Relaxed surfaces of LiSn2O6H3 (Cm)

Miller indices refer to the conventional cell with roughly a = 5.4 Å, b = 9.3 Å, c = 5.0 Å, beta = 110.7°. A slab's termination, or an adsorbate's site, needn't be the most stable one. Unless it was free, the lattice is the bulk crystal's, which may come from another functional.

A (010) slab (9 H, 3 Li, 18 O and 6 Sn atoms), relaxed in r2SCAN+rVV10:
36
Lattice="4.978 0 0 -2.0367 5.0796 0 0 0 27.11" pbc="T T F"
O -0.223 3.714 6.053
H 0.31 4.424 6.492
O 3.562 0.571 7.157
Sn -0.952 2.395 7.251
O 2.841 3.125 8.741
Li 2.3 4.971 8.731
O 0.397 2.322 8.84
H 1.374 2.594 8.798
Sn -0.976 2.702 10.385
H 2.368 0.096 10.521
O 3.715 0.682 10.462
O -0.599 4.735 10.547
O 0.374 2.2 11.913
H 1.329 2.594 11.896
O 2.68 3.197 11.851
Sn -0.006 0.135 11.971
H 2.303 0.082 13.555
O 3.756 0.53 13.555
Li 3.877 2.639 13.555
O -0.709 4.842 13.555
Sn -0.006 0.135 15.138
O 0.374 2.2 15.197
H 1.329 2.594 15.213
O 2.68 3.197 15.259
H 2.368 0.096 16.589
O 3.715 0.682 16.648
O -0.599 4.735 16.563
Sn -0.976 2.702 16.725
O 0.397 2.322 18.27
H 1.374 2.594 18.312
O 2.841 3.125 18.369
Li 2.3 4.971 18.379
Sn -0.952 2.395 19.859
O 3.562 0.571 19.953
H 0.31 4.424 20.618
O -0.223 3.714 21.057

A (100) slab (15 H, 5 Li, 30 O and 10 Sn atoms), relaxed in r2SCAN+rVV10 with the first 16 atoms held:
60
Lattice="4.978 0 0 0 9.4967 0 0 0 25.4331" pbc="T T F"
O 0.671 3.087 10.674
O 0.671 6.409 10.674
O 2.311 1.667 12.22
O 2.311 7.83 12.22
O 2.26 4.748 12.347
H 3.262 1.662 12.62
H 3.262 7.835 12.62
Li 0.812 0 12.653
Sn 0.914 3.168 12.692
H 3.238 4.748 12.665
Sn 0.914 6.329 12.692
O 4.68 4.748 13.1
O 4.63 1.661 13.214
O 4.63 7.836 13.214
O 1.293 3.082 14.759
O 1.293 6.415 14.759
O 4.344 1.688 7.022
O 4.344 7.809 7.022
H 0.315 1.75 7.32
O 2.132 4.748 7.302
H 0.315 7.746 7.32
H 0.654 4.748 7.507
Li 3.351 0 7.559
O 4.625 4.748 7.669
Sn 3.272 3.158 7.781
Sn 3.272 6.338 7.781
O 1.797 1.795 8.105
O 1.797 7.702 8.105
O 3.381 0 9.746
O 3.338 3.155 9.811
O 3.338 6.342 9.811
H 4.359 0 10.076
Sn 2.029 1.584 10.117
Sn 2.029 7.913 10.117
H 4.665 3.114 10.311
H 4.665 6.383 10.311
Li 2.305 4.748 10.39
O 0.811 0 10.476
O 1.238 0 14.885
Li 4.667 4.748 15.05
H 2.281 3.122 15.121
H 2.281 6.374 15.121
H 2.225 0 15.196
Sn 4.893 1.589 15.301
Sn 4.893 7.908 15.301
O 3.652 0 15.609
O 3.603 3.177 15.609
O 3.603 6.319 15.609
O 0.198 1.834 17.303
O 0.198 7.663 17.303
Sn 3.681 3.165 17.641
Sn 3.681 6.332 17.641
Li 3.596 0 17.783
O 2.448 4.748 17.905
H 1.022 4.748 18.013
H 1.68 1.738 18.102
O 4.955 4.748 18.094
H 1.68 7.759 18.102
O 2.634 1.656 18.369
O 2.634 7.841 18.369
